Relaxed crystal structures

Co5Fe4S8 (F-43m), relaxed in PBE:
{"group": "F-43m", "cell": {"a": 9.848}, "sites": [["Co", "4b", 0.5, 0.5, 0.5], ["Co", "16e", 0.1269, 0.1269, 0.1269], ["Fe", "16e", 0.8752, 0.8752, 0.8752], ["S", "4c", 0.25, 0.25, 0.25], ["S", "4d", 0.75, 0.75, 0.75], ["S", "24f", 0.2626, 0, 0]]}

Ni4CoFe4S8 (F-43m), relaxed in PBE:
{"group": "F-43m", "cell": {"a": 9.863}, "sites": [["Co", "4b", 0.5, 0.5, 0.5], ["Ni", "16e", 0.127, 0.127, 0.127], ["Fe", "16e", 0.875, 0.875, 0.875], ["S", "4c", 0.25, 0.25, 0.25], ["S", "4d", 0.75, 0.75, 0.75], ["S", "24f", 0.2618, 0, 0]]}

Co2FeS6 (Pnnm), relaxed in PBE:
{"group": "Pnnm", "cell": {"a": 4.492, "b": 5.445, "c": 10.35}, "sites": [["Fe", "2a", 0, 0, 0], ["Co", "4e", 0, 0, 0.3341], ["S", "4g", 0.1957, 0.3774, 0], ["S", "8h", 0.2015, 0.3805, 0.336]]}

Co2Ge3S3 (R-3), relaxed in PBE:
{"group": "R-3", "cell": {"a": 11.396, "c": 7.056}, "sites": [["Co", "3b", 0, 0, 0.5], ["Co", "9d", 0.5, 0, 0.5], ["S", "18f", 0.1693, 0.9909, 0.3271], ["Ge", "18f", 0.0626, 0.7922, 0.1244]]}

Co2MnS6 (Pnnm), relaxed in PBE:
{"group": "Pnnm", "cell": {"a": 4.496, "b": 5.447, "c": 10.283}, "sites": [["Mn", "2a", 0, 0, 0], ["Co", "4e", 0, 0, 0.3333], ["S", "4g", 0.1996, 0.3742, 0], ["S", "8h", 0.2061, 0.3776, 0.335]]}

Co2CrS6 (Pnnm), relaxed in PBE:
{"group": "Pnnm", "cell": {"a": 4.566, "b": 5.519, "c": 10.248}, "sites": [["Cr", "2a", 0, 0, 0], ["Co", "4e", 0, 0, 0.3324], ["S", "4g", 0.2038, 0.3733, 0], ["S", "8h", 0.2036, 0.375, 0.3329]]}

Co2MnS6 (P21/c), relaxed in PBE:
{"group": "P2_1/c", "cell": {"a": 8.425, "b": 5.473, "c": 5.517, "beta": 103.89}, "sites": [["Mn", "2a", 0, 0, 0], ["Co", "4e", 0.3307, -0.0008, 0.6165], ["S", "4e", 0.072, 0.6211, 0.9045], ["S", "4e", 0.2527, 0.3847, 0.4759], ["S", "4e", 0.4059, 0.6198, 0.7684]]}
